Relaxed structures from a DFT study of an adlayer of CH3O on Al/Rh-terminated RhAl(110)

They can include metastable forms and reference structures, such as a clean host or a free molecule. Learned potentials proposed many of the starting structures, and made any amorphous part.

A slab (Al32C8H24O8Rh32), relaxed in rev-vdW-DF2 with the first 32 atoms held:
104
Lattice="10.3569 0 0 -3.4523 9.7646 0 0 0 25" pbc="T T F"
Rh 0.863 1.221 6
Al 3.452 1.221 6
Rh 6.042 1.221 6
Al 8.631 1.221 6
Al 0 3.662 6
Rh 2.589 3.662 6
Al 5.178 3.662 6
Rh 7.768 3.662 6
Rh -0.863 6.103 6
Al 1.726 6.103 6
Rh 4.315 6.103 6
Al 6.905 6.103 6
Al -1.726 8.544 6
Rh 0.863 8.544 6
Al 3.452 8.544 6
Rh 6.042 8.544 6
Al 0 0 8.114
Rh 2.589 0 8.114
Al 5.178 0 8.114
Rh 7.768 0 8.114
Rh -0.863 2.441 8.114
Al 1.726 2.441 8.114
Rh 4.315 2.441 8.114
Al 6.905 2.441 8.114
Al -1.726 4.882 8.114
Rh 0.863 4.882 8.114
Al 3.452 4.882 8.114
Rh 6.042 4.882 8.114
Rh -2.589 7.324 8.114
Al 0 7.324 8.114
Rh 2.589 7.324 8.114
Al 5.179 7.324 8.114
Rh 0.85 1.245 10.229
Al 3.457 1.228 10.204
Rh 6.069 1.189 10.233
Al 8.659 1.203 10.244
Rh 7.773 3.65 10.17
Al 0.003 3.668 10.192
Rh 2.587 3.654 10.194
Al 5.162 3.655 10.214
Rh -0.882 6.144 10.217
Al 1.753 6.099 10.192
Rh 4.348 6.075 10.194
Al 6.901 6.097 10.217
Rh 0.87 8.543 10.226
Al 3.475 8.532 10.215
Rh 6.045 8.539 10.165
Al -1.746 8.569 10.212
Rh 0.922 4.907 12.139
Rh 2.491 0.075 12.15
Rh 4.402 2.38 12.162
Rh 9.404 2.563 12.209
Rh 6.175 4.736 12.197
Rh 2.617 7.271 12.167
Rh 7.612 7.426 12.182
Rh 4.558 9.607 12.232
Al 6.942 2.31 12.444
Al -1.714 4.952 12.369
Al 5.108 7.125 12.494
Al -0.023 7.35 12.501
Al 1.761 9.725 12.495
Al 1.791 2.55 12.572
Al 0.115 0.051 13.174
O 6.467 0.838 13.738
Al 2.983 5.218 13.677
O -0.992 6.158 13.714
O 0.585 8.735 13.729
O 0.489 1.907 13.847
O 3.11 3.303 13.877
O 4.868 5.64 13.879
O -3.123 9.166 14.829
H 6.58 6.002 14.989
C 6.807 0.68 15.126
C 5.631 5.462 15.098
C -1.021 5.922 15.143
C 0.312 8.877 15.147
H 2.971 1.697 15.187
C 0.229 2.397 15.18
C 3.415 2.7 15.157
H 5.842 4.392 15.244
H 7.843 1.009 15.281
H 4.506 2.621 15.268
H 0.627 3.419 15.274
H -1.585 4.996 15.336
O 2.336 5.513 15.301
H -0.777 8.918 15.298
H 9.5 2.413 15.354
H 5.429 8.278 15.392
H 3.271 9.385 15.409
H 4.223 0.04 15.509
H 0.011 5.801 15.503
H -1.52 6.765 15.64
H 0.751 8.027 15.683
H 6.133 1.287 15.754
C 6.354 8.723 15.817
H 0.708 1.725 15.908
H 2.996 3.324 15.96
H 5.078 5.858 15.96
H 3.181 7.231 16.152
C 2.643 6.296 16.414
H 6.833 7.954 16.454
H 6.039 9.549 16.491
H 1.722 6.589 16.956
H 3.273 5.745 17.144

A slab (Al32C8H24O8Rh32), relaxed in rev-vdW-DF2 with the first 32 atoms held:
104
Lattice="10.3569 0 0 -3.4523 9.7646 0 0 0 25" pbc="T T F"
Rh 0.863 1.221 6
Al 3.452 1.221 6
Rh 6.042 1.221 6
Al 8.631 1.221 6
Al 0 3.662 6
Rh 2.589 3.662 6
Al 5.178 3.662 6
Rh 7.768 3.662 6
Rh -0.863 6.103 6
Al 1.726 6.103 6
Rh 4.315 6.103 6
Al 6.905 6.103 6
Al -1.726 8.544 6
Rh 0.863 8.544 6
Al 3.452 8.544 6
Rh 6.042 8.544 6
Al 0 0 8.114
Rh 2.589 0 8.114
Al 5.178 0 8.114
Rh 7.768 0 8.114
Rh -0.863 2.441 8.114
Al 1.726 2.441 8.114
Rh 4.315 2.441 8.114
Al 6.905 2.441 8.114
Al -1.726 4.882 8.114
Rh 0.863 4.882 8.114
Al 3.452 4.882 8.114
Rh 6.042 4.882 8.114
Rh -2.589 7.324 8.114
Al 0 7.324 8.114
Rh 2.589 7.324 8.114
Al 5.179 7.324 8.114
Rh 0.866 1.218 10.21
Al 3.454 1.216 10.192
Rh 6.054 1.212 10.216
Al 8.636 1.22 10.193
Al 0.002 3.658 10.193
Rh 2.602 3.653 10.216
Al 5.183 3.661 10.193
Rh 7.771 3.66 10.21
Rh -0.85 6.094 10.216
Al 1.731 6.103 10.193
Rh 4.319 6.101 10.21
Al 6.907 6.099 10.192
Al -1.721 8.544 10.192
Rh 0.866 8.542 10.21
Al 3.454 8.54 10.193
Rh 6.054 8.535 10.216
Rh 4.358 2.411 12.136
Rh 0.906 4.852 12.135
Rh -2.547 7.293 12.135
Rh 4.359 9.734 12.136
Rh -0.764 2.371 12.151
Rh 6.141 4.812 12.151
Rh 2.689 7.253 12.151
Rh -0.764 9.695 12.151
Al 1.77 2.411 12.621
Al 6.948 2.41 12.621
Al -1.682 4.852 12.621
Al 3.496 4.851 12.621
Al 0.043 7.292 12.621
Al 5.223 7.293 12.621
Al -3.409 9.733 12.621
Al 1.77 9.734 12.62
O 1.343 0.881 13.867
O 6.157 1.138 13.944
O 8.248 3.323 13.866
O 2.703 3.581 13.945
O 4.795 5.763 13.867
O -0.75 6.023 13.946
O 1.342 8.204 13.866
O 6.156 8.462 13.946
C 1.882 0.499 15.141
C 8.789 2.942 15.141
C 5.334 5.38 15.141
C 1.881 7.821 15.141
H 2.918 0.86 15.224
H 8.794 1.845 15.224
H -0.534 3.306 15.223
H 5.338 4.283 15.223
H 6.37 5.741 15.224
H 1.884 6.724 15.222
H 2.917 8.182 15.224
H -1.568 9.167 15.224
C 5.982 1.262 15.364
C 2.527 3.704 15.364
C -0.928 6.149 15.365
C 5.979 8.586 15.365
H 5 0.86 15.659
H 6.032 2.321 15.659
H 1.544 3.304 15.659
H 2.577 4.764 15.66
H -1.91 5.747 15.659
H -0.88 7.208 15.659
H 4.996 8.185 15.659
H 6.028 9.646 15.661
H 6.767 0.708 15.905
H 3.311 3.15 15.907
H -0.144 5.596 15.909
H 6.762 8.032 15.908
H 1.275 0.929 15.959
H 8.181 3.37 15.959
H 4.728 5.808 15.959
H 1.274 8.249 15.959

A slab (Al32C8H24O8Rh32), relaxed in rev-vdW-DF2 with the first 32 atoms held:
104
Lattice="10.3569 0 0 -3.4523 9.7646 0 0 0 25" pbc="T T F"
Rh 0.863 1.221 6
Al 3.452 1.221 6
Rh 6.042 1.221 6
Al 8.631 1.221 6
Al 0 3.662 6
Rh 2.589 3.662 6
Al 5.178 3.662 6
Rh 7.768 3.662 6
Rh -0.863 6.103 6
Al 1.726 6.103 6
Rh 4.315 6.103 6
Al 6.905 6.103 6
Al -1.726 8.544 6
Rh 0.863 8.544 6
Al 3.452 8.544 6
Rh 6.042 8.544 6
Al 0 0 8.114
Rh 2.589 0 8.114
Al 5.178 0 8.114
Rh 7.768 0 8.114
Rh -0.863 2.441 8.114
Al 1.726 2.441 8.114
Rh 4.315 2.441 8.114
Al 6.905 2.441 8.114
Al -1.726 4.882 8.114
Rh 0.863 4.882 8.114
Al 3.452 4.882 8.114
Rh 6.042 4.882 8.114
Rh -2.589 7.324 8.114
Al 0 7.324 8.114
Rh 2.589 7.324 8.114
Al 5.179 7.324 8.114
Al 3.476 1.213 10.193
Rh 6.074 1.191 10.197
Al 8.629 1.211 10.221
Rh 0.85 1.254 10.217
Al -0.018 3.685 10.21
Rh 2.589 3.666 10.227
Al 5.193 3.651 10.198
Rh 7.77 3.655 10.162
Rh -0.874 6.125 10.229
Al 1.73 6.11 10.213
Rh 4.334 6.083 10.225
Al 6.933 6.089 10.231
Al -1.718 8.549 10.195
Rh 0.863 8.535 10.195
Al 3.44 8.542 10.222
Rh 6.051 8.53 10.177
Rh 2.656 0.015 12.148
Rh 4.342 2.392 12.154
Rh 9.362 2.542 12.171
Rh 6.24 4.738 12.184
Rh 0.754 4.95 12.167
Rh 2.684 7.267 12.17
Rh 7.699 7.42 12.209
Rh 4.462 9.621 12.216
Al 0.023 0.059 12.375
Al 6.846 2.273 12.466
Al 1.704 2.461 12.494
Al 3.491 4.862 12.493
Al 5.222 7.196 12.467
Al 0.082 7.431 12.591
Al -1.671 4.946 13.128
Al 4.729 0.367 13.68
O 0.756 1.255 13.726
O 2.395 3.805 13.729
O 4.771 5.693 13.756
O 6.611 0.866 13.873
O -1.175 6.762 13.903
O 1.445 8.219 13.882
O 8.371 4.131 14.691
H 8.327 1.363 14.921
C 7.328 0.959 15.129
C 5.207 5.433 15.104
H -1.218 8.473 15.086
C 0.7 1.03 15.154
C 2.248 3.883 15.164
H 6.259 5.73 15.206
H 1.475 6.585 15.158
C -1.474 7.406 15.163
C 1.801 7.635 15.152
H 0.138 0.103 15.345
O 4.044 0.717 15.272
H 5.133 4.355 15.315
H 2.895 7.674 15.28
H 1.183 3.817 15.421
H -2.546 7.298 15.384
H 1.724 0.931 15.539
H 2.643 4.842 15.521
H 0.181 1.868 15.64
H 2.802 3.058 15.63
H 3.963 9.722 15.578
H 6.803 1.639 15.813
H 4.585 6.003 15.816
C 8.759 4.268 16.026
H -0.885 6.944 15.969
H 1.304 8.186 15.965
H -0.61 4.756 16.148
H 8.821 3.274 16.514
C 4.35 1.142 16.563
H 4.791 2.161 16.587
H 8.027 4.865 16.609
H 5.065 0.468 17.08
H 3.433 1.174 17.186

A slab (Al32C9H27O9Rh32), relaxed in rev-vdW-DF2 with the first 32 atoms held:
109
Lattice="10.3569 0 0 -3.4523 9.7646 0 0 0 25" pbc="T T F"
Rh 0.863 1.221 6
Al 3.452 1.221 6
Rh 6.042 1.221 6
Al 8.631 1.221 6
Al 0 3.662 6
Rh 2.589 3.662 6
Al 5.178 3.662 6
Rh 7.768 3.662 6
Rh -0.863 6.103 6
Al 1.726 6.103 6
Rh 4.315 6.103 6
Al 6.905 6.103 6
Al -1.726 8.544 6
Rh 0.863 8.544 6
Al 3.452 8.544 6
Rh 6.042 8.544 6
Al 0 0 8.114
Rh 2.589 0 8.114
Al 5.178 0 8.114
Rh 7.768 0 8.114
Rh -0.863 2.441 8.114
Al 1.726 2.441 8.114
Rh 4.315 2.441 8.114
Al 6.905 2.441 8.114
Al -1.726 4.882 8.114
Rh 0.863 4.882 8.114
Al 3.452 4.882 8.114
Rh 6.042 4.882 8.114
Rh -2.589 7.324 8.114
Al 0 7.324 8.114
Rh 2.589 7.324 8.114
Al 5.179 7.324 8.114
Rh 0.893 1.209 10.22
Al 3.46 1.21 10.195
Rh 6.08 1.205 10.184
Al 8.646 1.224 10.226
Al -0.006 3.642 10.23
Al 5.198 3.649 10.18
Rh 2.583 3.665 10.218
Rh 7.788 3.661 10.199
Rh -0.884 6.103 10.228
Al 1.696 6.112 10.208
Rh 4.275 6.104 10.21
Al 6.909 6.107 10.195
Rh 0.862 8.544 10.161
Rh 6.054 8.543 10.165
Al 3.461 8.55 10.221
Al -1.72 8.539 10.252
Rh 4.383 2.452 12.127
Rh 6.051 4.824 12.131
Rh -0.742 2.299 12.195
Rh 0.764 4.962 12.165
Rh 2.437 7.415 12.165
Rh 7.644 7.394 12.199
Rh -0.663 9.643 12.189
Rh 4.503 9.68 12.187
Al 5.327 0.111 12.436
Al 5.142 7.305 12.359
Al 1.759 2.419 12.493
Al 3.453 4.915 12.477
Al 8.566 4.744 12.563
Al -0.071 7.249 13.127
Al -3.346 9.742 13.206
Al 6.395 2.746 13.667
O 2.365 3.892 13.687
O 4.217 6.252 13.695
O 6.516 0.82 13.858
O 1.683 1.059 13.857
O 8.243 3.221 13.858
O -1.594 6.15 13.864
O 0.606 7.764 14.7
O 6.458 9.234 14.829
H 3.429 1.481 14.909
H 7.134 5.616 15.044
H 3.136 8.829 14.958
C 6.594 0.146 15.14
C 2.485 0.933 15.059
C 8.897 3.105 15.141
H -0.568 3.748 15.136
C 2.208 4.088 15.109
C 8.046 6.228 15.12
C 4.437 6.411 15.123
O 5.749 3.266 15.223
H -0.735 9.638 15.224
H 9.2 2.061 15.294
H 1.933 5.133 15.295
H 5.133 7.249 15.271
H 7.769 7.271 15.306
H 1.411 3.432 15.479
H 4.864 5.479 15.516
H 7.524 0.431 15.647
H 3.153 3.845 15.615
H 3.482 6.634 15.617
H 5.72 0.413 15.751
H 1.94 1.348 15.92
H 8.214 3.428 15.94
H -1.678 5.847 15.935
C 0.574 7.401 16.049
H 0.437 6.313 16.21
C 6.655 9.452 16.195
H -0.167 0.76 16.464
H 1.522 7.691 16.547
C 5.63 2.972 16.582
H -0.245 7.912 16.597
H -2.784 8.96 16.575
H 4.749 2.33 16.794
H 5.804 9.039 16.774
H 6.515 2.45 16.997
H 5.498 3.904 17.169

A slab (Al32C9H27O9Rh32), relaxed in rev-vdW-DF2 with the first 32 atoms held:
109
Lattice="10.3569 0 0 -3.4523 9.7646 0 0 0 25" pbc="T T F"
Rh 0.863 1.221 6
Al 3.452 1.221 6
Rh 6.042 1.221 6
Al 8.631 1.221 6
Al 0 3.662 6
Rh 2.589 3.662 6
Al 5.178 3.662 6
Rh 7.768 3.662 6
Rh -0.863 6.103 6
Al 1.726 6.103 6
Rh 4.315 6.103 6
Al 6.905 6.103 6
Al -1.726 8.544 6
Rh 0.863 8.544 6
Al 3.452 8.544 6
Rh 6.042 8.544 6
Al 0 0 8.114
Rh 2.589 0 8.114
Al 5.178 0 8.114
Rh 7.768 0 8.114
Rh -0.863 2.441 8.114
Al 1.726 2.441 8.114
Rh 4.315 2.441 8.114
Al 6.905 2.441 8.114
Al -1.726 4.882 8.114
Rh 0.863 4.882 8.114
Al 3.452 4.882 8.114
Rh 6.042 4.882 8.114
Rh -2.589 7.324 8.114
Al 0 7.324 8.114
Rh 2.589 7.324 8.114
Al 5.179 7.324 8.114
Rh 0.868 1.209 10.165
Al 3.45 1.215 10.195
Rh 6.049 1.202 10.199
Al 8.632 1.205 10.226
Al 5.197 3.648 10.179
Rh 7.796 3.63 10.184
Al -0.003 3.652 10.221
Rh 2.575 3.7 10.21
Rh -0.863 6.104 10.16
Al 1.708 6.129 10.209
Rh 4.31 6.108 10.219
Al 6.917 6.099 10.195
Rh 6.063 8.519 10.22
Rh 0.856 8.564 10.228
Al 3.469 8.556 10.23
Al -1.719 8.54 10.252
Rh 4.374 2.452 12.131
Rh 6.054 4.815 12.127
Rh 2.481 0.094 12.199
Rh -0.72 2.293 12.187
Rh 0.725 4.996 12.165
Rh -2.407 7.175 12.19
Rh 2.481 7.39 12.165
Rh 4.49 9.698 12.195
Al 1.731 2.482 12.359
Al 8.575 4.705 12.435
Al 3.422 4.87 12.478
Al 5.211 7.3 12.494
Al 5.288 0.107 12.562
Al 0.048 7.416 13.129
Al -3.395 9.671 13.207
Al 6.448 2.819 13.667
O 2.412 3.706 13.695
O 4.023 6.237 13.688
O 6.616 0.918 13.858
O 8.304 3.348 13.857
O 6.468 7.822 13.859
O 0.575 9.22 13.863
O -0.21 6.609 14.703
O 0.348 0.597 14.83
H 6.647 6.033 14.908
H 3.987 1.172 15.039
H -0.385 3.9 14.957
C 3.715 0.109 15.118
C 6.945 0.34 15.14
C 2.332 3.447 15.123
C 8.965 3.503 15.139
C 3.787 6.318 15.11
C 6.854 7.105 15.059
H 3.191 9.048 15.132
O 5.742 3.259 15.221
H -2.426 7.234 15.221
H 2.639 0.022 15.305
H 8.03 0.409 15.295
H 1.772 2.513 15.271
H 2.71 6.232 15.297
H 3.352 3.354 15.519
H 4.144 7.287 15.481
H 9.035 2.527 15.635
H 1.804 4.275 15.615
H 4.33 5.506 15.614
H 8.405 4.217 15.76
H 6.408 0.87 15.939
H 6.284 7.482 15.921
H 0.833 9.406 15.934
C 0.121 6.764 16.052
C 0.212 0.334 16.196
H 1.101 7.256 16.211
H 6.133 9.664 16.466
C 5.973 3.447 16.585
H 0.162 5.777 16.554
H -0.634 7.37 16.597
H -2.47 9.395 16.572
H 0.32 1.272 16.778
H 6.263 4.493 16.817
H 6.774 2.795 16.988
H 5.055 3.23 17.168

A slab (Al32C9H27O9Rh32), relaxed in rev-vdW-DF2 with the first 32 atoms held:
109
Lattice="10.3569 0 0 -3.4523 9.7646 0 0 0 25" pbc="T T F"
Rh 0.863 1.221 6
Al 3.452 1.221 6
Rh 6.042 1.221 6
Al 8.631 1.221 6
Al 0 3.662 6
Rh 2.589 3.662 6
Al 5.178 3.662 6
Rh 7.768 3.662 6
Rh -0.863 6.103 6
Al 1.726 6.103 6
Rh 4.315 6.103 6
Al 6.905 6.103 6
Al -1.726 8.544 6
Rh 0.863 8.544 6
Al 3.452 8.544 6
Rh 6.042 8.544 6
Al 0 0 8.114
Rh 2.589 0 8.114
Al 5.178 0 8.114
Rh 7.768 0 8.114
Rh -0.863 2.441 8.114
Al 1.726 2.441 8.114
Rh 4.315 2.441 8.114
Al 6.905 2.441 8.114
Al -1.726 4.882 8.114
Rh 0.863 4.882 8.114
Al 3.452 4.882 8.114
Rh 6.042 4.882 8.114
Rh -2.589 7.324 8.114
Al 0 7.324 8.114
Rh 2.589 7.324 8.114
Al 5.179 7.324 8.114
Al 3.471 1.207 10.179
Rh 6.069 1.189 10.184
Al 8.628 1.211 10.221
Rh 0.849 1.258 10.21
Al -0.019 3.687 10.209
Rh 2.584 3.667 10.218
Al 5.191 3.658 10.195
Rh 7.767 3.663 10.16
Rh -0.87 6.123 10.228
Al 1.743 6.115 10.23
Rh 4.337 6.078 10.22
Al -1.728 8.539 10.195
Rh 0.871 8.526 10.199
Al 3.454 8.528 10.226
Rh 6.047 8.533 10.165
Al 6.912 6.099 10.252
Rh 2.648 0.011 12.131
Rh 4.328 2.374 12.127
Rh 9.356 2.555 12.165
Rh 6.223 4.734 12.19
Rh 0.755 4.949 12.165
Rh 2.764 7.257 12.195
Rh 7.66 7.417 12.199
Rh 4.458 9.617 12.187
Al 0.005 0.04 12.359
Al 6.849 2.264 12.436
Al 1.696 2.429 12.477
Al 3.484 4.859 12.493
Al 0.109 7.43 12.563
Al -1.679 4.974 13.129
Al 5.236 7.231 13.205
Al 4.721 0.38 13.668
O 0.688 1.265 13.695
O 2.296 3.797 13.687
O 6.577 0.907 13.858
O 4.741 5.383 13.858
O -1.151 6.778 13.864
O 1.437 8.243 13.859
O 8.42 4.166 14.702
O 5.529 7.921 14.829
H 4.924 3.595 14.908
H 8.253 1.433 14.959
H -1.189 8.493 15.042
C 0.61 1.005 15.122
C 7.237 1.059 15.14
C 2.057 3.88 15.109
C 5.126 4.668 15.059
H 1.456 6.611 15.137
C -1.463 7.43 15.12
C 1.765 7.666 15.141
O 4.015 0.816 15.222
H 6.202 4.801 15.224
H 0.051 0.07 15.27
H 0.98 3.792 15.294
H -2.54 7.345 15.305
H 2.851 7.729 15.293
H 1.63 0.913 15.517
H 2.411 4.851 15.478
H 7.286 0.086 15.645
H 0.081 1.832 15.615
H 2.601 3.07 15.615
H 6.69 1.79 15.754
H 4.553 5.043 15.92
H -0.894 6.96 15.935
H 1.234 8.202 15.941
C 8.749 4.32 16.052
H -0.628 4.811 16.214
C 5.39 7.661 16.195
H 4.406 7.226 16.464
C 4.248 1.025 16.583
H 8.789 3.331 16.552
H 7.993 4.924 16.597
H 6.159 6.957 16.574
H 4.56 2.068 16.798
H 5.497 8.599 16.775
H 5.033 0.362 16.998
H 3.323 0.838 17.167

A slab (Al32C9H27O9Rh32), relaxed in rev-vdW-DF2 with the first 32 atoms held:
109
Lattice="10.3569 0 0 -3.4523 9.7646 0 0 0 25" pbc="T T F"
Rh 0.863 1.221 6
Al 3.452 1.221 6
Rh 6.042 1.221 6
Al 8.631 1.221 6
Al 0 3.662 6
Rh 2.589 3.662 6
Al 5.178 3.662 6
Rh 7.768 3.662 6
Rh -0.863 6.103 6
Al 1.726 6.103 6
Rh 4.315 6.103 6
Al 6.905 6.103 6
Al -1.726 8.544 6
Rh 0.863 8.544 6
Al 3.452 8.544 6
Rh 6.042 8.544 6
Al 0 0 8.114
Rh 2.589 0 8.114
Al 5.178 0 8.114
Rh 7.768 0 8.114
Rh -0.863 2.441 8.114
Al 1.726 2.441 8.114
Rh 4.315 2.441 8.114
Al 6.905 2.441 8.114
Al -1.726 4.882 8.114
Rh 0.863 4.882 8.114
Al 3.452 4.882 8.114
Rh 6.042 4.882 8.114
Rh -2.589 7.324 8.114
Al 0 7.324 8.114
Rh 2.589 7.324 8.114
Al 5.179 7.324 8.114
Rh 0.857 1.226 10.219
Al 3.464 1.217 10.195
Rh 6.041 1.222 10.16
Al 8.612 1.247 10.209
Rh 2.611 3.637 10.22
Al 0.016 3.674 10.23
Rh 7.761 3.682 10.228
Rh -0.855 6.084 10.199
Al 1.728 6.087 10.226
Rh 4.32 6.092 10.165
Al 6.902 6.098 10.195
Al -1.708 8.53 10.179
Rh 0.891 8.512 10.183
Al 3.449 8.534 10.221
Rh 6.026 8.582 10.21
Al 5.185 3.658 10.252
Rh -2.532 7.335 12.13
Rh -0.852 9.697 12.126
Rh 7.628 0.115 12.165
Rh 4.497 2.292 12.19
Rh 9.385 2.509 12.165
Rh 1.038 4.815 12.195
Rh 5.932 4.976 12.199
Rh 2.732 7.175 12.187
Al 5.183 7.364 12.359
Al 1.67 9.587 12.434
Al 1.757 2.417 12.494
Al 6.873 9.752 12.478
Al -1.617 4.989 12.562
Al 6.952 2.536 13.131
Al 3.508 4.786 13.206
O 0.567 1.355 13.688
Al -0.459 7.702 13.667
O 5.856 8.593 13.695
O 3.015 2.935 13.859
O 7.478 4.343 13.864
O -0.289 5.802 13.858
O 1.397 8.232 13.858
O 6.696 1.733 14.707
O 3.797 5.476 14.831
H 3.187 1.141 14.903
H 7.437 6.064 15.031
H 3.055 8.813 14.958
C 0.33 1.436 15.11
C 3.399 2.212 15.057
H -0.254 4.166 15.13
C 7.166 5.001 15.116
C 0.042 5.224 15.139
C 5.771 8.336 15.122
C 2.057 8.392 15.139
H 4.476 2.336 15.218
O -1.166 8.146 15.219
H 9.609 1.354 15.296
H 6.09 4.915 15.303
H 1.126 5.301 15.296
H 5.207 7.403 15.269
H 0.689 2.404 15.481
H 6.789 8.239 15.522
H 0.87 0.623 15.613
H 2.15 7.414 15.627
H 5.243 9.166 15.612
H 1.482 9.089 15.766
H 2.832 2.589 15.921
H 7.737 4.538 15.933
H -0.5 5.75 15.939
C 7.024 1.896 16.056
H 8.004 2.387 16.215
C 3.662 5.205 16.195
H 2.679 4.767 16.463
H 7.062 0.911 16.563
H 6.269 2.506 16.595
H 4.433 4.5 16.566
C -0.943 8.318 16.587
H 3.769 6.14 16.782
H -0.672 9.366 16.833
H -0.133 7.675 16.983
H -1.86 8.078 17.163

A slab (Al32C10H30O10Rh32), relaxed in rev-vdW-DF2 with the first 32 atoms held:
114
Lattice="10.3569 0 0 -3.4523 9.7646 0 0 0 25" pbc="T T F"
Rh 0.863 1.221 6
Al 3.452 1.221 6
Rh 6.042 1.221 6
Al 8.631 1.221 6
Al 0 3.662 6
Rh 2.589 3.662 6
Al 5.178 3.662 6
Rh 7.768 3.662 6
Rh -0.863 6.103 6
Al 1.726 6.103 6
Rh 4.315 6.103 6
Al 6.905 6.103 6
Al -1.726 8.544 6
Rh 0.863 8.544 6
Al 3.452 8.544 6
Rh 6.042 8.544 6
Al 0 0 8.114
Rh 2.589 0 8.114
Al 5.178 0 8.114
Rh 7.768 0 8.114
Rh -0.863 2.441 8.114
Al 1.726 2.441 8.114
Rh 4.315 2.441 8.114
Al 6.905 2.441 8.114
Al -1.726 4.882 8.114
Rh 0.863 4.882 8.114
Al 3.452 4.882 8.114
Rh 6.042 4.882 8.114
Rh -2.589 7.324 8.114
Al 0 7.324 8.114
Rh 2.589 7.324 8.114
Al 5.179 7.324 8.114
Rh 0.876 1.216 10.205
Al 3.489 1.198 10.232
Rh 6.053 1.21 10.178
Al 8.62 1.224 10.208
Rh 2.626 3.635 10.217
Al 5.211 3.631 10.233
Al 0.008 3.654 10.187
Rh 7.777 3.669 10.189
Rh -0.858 6.1 10.218
Al 1.737 6.093 10.182
Rh 4.33 6.088 10.198
Al 6.911 6.091 10.201
Al -1.712 8.545 10.202
Rh 0.861 8.531 10.188
Rh 6.05 8.54 10.213
Al 3.447 8.552 10.208
Rh -0.783 2.387 12.127
Rh 0.893 4.859 12.122
Rh 2.68 7.242 12.115
Rh 4.382 9.72 12.144
Rh 4.399 2.374 12.239
Rh 6.132 4.798 12.194
Rh -2.541 7.29 12.153
Rh -0.761 9.713 12.193
Al 1.784 2.415 12.522
Al 3.512 4.834 12.514
Al 8.626 4.798 12.543
Al 5.216 7.318 12.5
Al 0.08 7.36 12.525
Al -3.421 9.75 12.516
Al 4.765 0.229 13.707
Al 6.54 2.76 13.714
O 4.669 5.91 13.749
O 1.194 0.989 13.773
O 2.607 3.683 13.842
O -0.834 6.092 13.787
O 1.448 8.028 13.812
O 6.312 8.385 13.818
O 6.635 0.8 13.875
O 8.414 3.316 13.893
H -0.141 3.726 14.809
H 1.51 6.258 14.868
C -1.068 3.182 15.032
C 1.783 7.311 15.017
C 7.282 0.344 15.089
H 8.319 0.689 15.07
C 1.612 0.814 15.141
C 5.054 5.646 15.111
H 3.818 9.016 15.098
H 9.537 2.126 15.189
H 6.114 5.893 15.241
C -1.125 6.308 15.179
H 2.864 7.368 15.192
H 2.55 1.339 15.289
C 2.578 3.77 15.284
H 4.928 4.585 15.31
C 6.372 8.399 15.259
H -1.654 9.518 15.344
O 4.385 0.229 15.415
O 6.093 2.911 15.43
H 8.218 5.941 15.402
H -1.059 7.383 15.408
H 2.663 4.817 15.597
H 7.226 7.815 15.618
H 6.473 9.425 15.62
H 3.418 3.198 15.706
H 1.633 3.367 15.669
H 5.455 7.984 15.682
H 0.842 1.204 15.828
H -0.409 5.769 15.819
H 4.443 6.247 15.806
H 8.821 3.588 15.938
H 1.245 7.745 15.87
H 6.764 0.742 15.968
H 7.036 4.35 16.628
C 4.354 0.567 16.75
C 6.475 3.393 16.674
H 4.592 1.631 16.929
H 3.353 0.371 17.195
H 7.113 2.668 17.224
H 5.589 3.585 17.315
H 1.628 9.731 17.342
